Relaxed structures: GaAs0.25Sb0.75/In0.25Al0.75As on InP(001)

Each layer is strained to the substrate's lattice, and an alloy is one quasirandom cell.

A superlattice of the two layers (Al17As30Ga24In7Sb18), relaxed in r2SCAN:
96
Lattice="8.3226 0 0 0 8.3226 0 0 0 35.2201" pbc="T T T"
Ga 8.287 4.163 0.707
Ga 0.046 0.002 0.796
Ga 4.192 4.133 0.806
Ga 4.108 0.031 0.853
As 2.053 0.026 2.256
Sb 2.044 4.155 2.271
Sb 6.264 0.016 2.352
Sb 6.277 4.144 2.355
Ga 2.07 6.35 3.717
Ga 1.99 1.998 3.779
Ga 6.354 2.077 3.931
Ga 6.247 6.243 3.872
As 0.043 2.062 5.326
Sb 4.137 2.067 5.314
Sb 0.037 6.26 5.368
Sb 4.122 6.26 5.361
Ga 0.01 0.119 6.828
Ga 0.028 4.043 6.807
Ga 4.156 0.031 6.911
Ga 4.138 4.135 6.89
Sb 2.061 0.061 8.435
Sb 6.265 0.06 8.422
Sb 2.062 4.101 8.442
Sb 6.262 4.111 8.424
Ga 2.064 6.246 9.892
Ga 6.262 6.262 9.917
Ga 2.078 2.077 10.094
Ga 6.244 2.067 10.1
As 0.017 2.063 11.48
As 4.144 2.053 11.463
Sb 0.02 6.264 11.477
Sb 4.145 6.27 11.46
Ga 4.153 4.047 12.87
Ga 0.008 4.065 12.891
Ga 0.09 0.103 12.983
Ga 4.067 0.118 12.998
Sb 2.089 4.13 14.448
Sb 6.235 4.103 14.423
As 2.065 0.081 14.477
Sb 6.252 0.068 14.465
Ga 6.212 6.234 15.906
Ga 2.102 6.35 15.864
Ga 2.02 2.029 16.024
Ga 6.325 2.101 16.084
Sb 8.321 6.169 17.405
As 0.013 2.159 17.473
Sb 4.16 6.266 17.507
Sb 4.168 2.061 17.557
In 8.272 0.066 19.028
Al 8.307 4.074 19.006
Al 4.173 4.166 19.106
Al 4.206 8.317 19.154
As 2.146 0.004 20.444
As 2.053 4.143 20.355
As 6.264 4.137 20.489
As 6.176 0.012 20.624
In 2.064 6.215 21.949
Al 6.25 6.212 21.908
In 2.09 2.095 21.977
Al 6.231 2.099 21.965
As 4.262 2.088 23.445
As 8.221 2.08 23.432
As 4.277 6.222 23.375
As 8.199 6.233 23.4
Al 4.204 4.179 24.749
Al 4.21 8.293 24.748
Al 8.272 4.172 24.763
Al 8.273 8.303 24.761
As 2.09 4.256 26.023
As 2.083 8.22 26.046
As 6.224 4.16 26.157
As 6.238 8.317 26.18
In 2.103 2.091 27.518
Al 6.225 2.092 27.517
Al 2.098 6.221 27.506
Al 6.228 6.223 27.514
As 8.31 6.138 28.829
As 8.211 2.176 28.927
As 4.18 6.236 28.91
As 4.28 2.08 29.006
Al 4.216 4.18 30.324
Al 8.262 4.184 30.329
Al 4.214 8.299 30.313
In 8.261 8.291 30.328
As 2.081 4.171 31.553
As 2.184 8.312 31.645
As 6.232 4.184 31.812
As 6.127 8.3 31.867
In 2.099 2.106 33.142
Al 6.218 2.077 33.19
In 2.117 6.216 33.177
Al 6.21 6.245 33.239
As 8.242 2.061 34.604
As 8.25 6.264 34.617
As 4.237 2.081 34.657
As 4.238 6.242 34.721
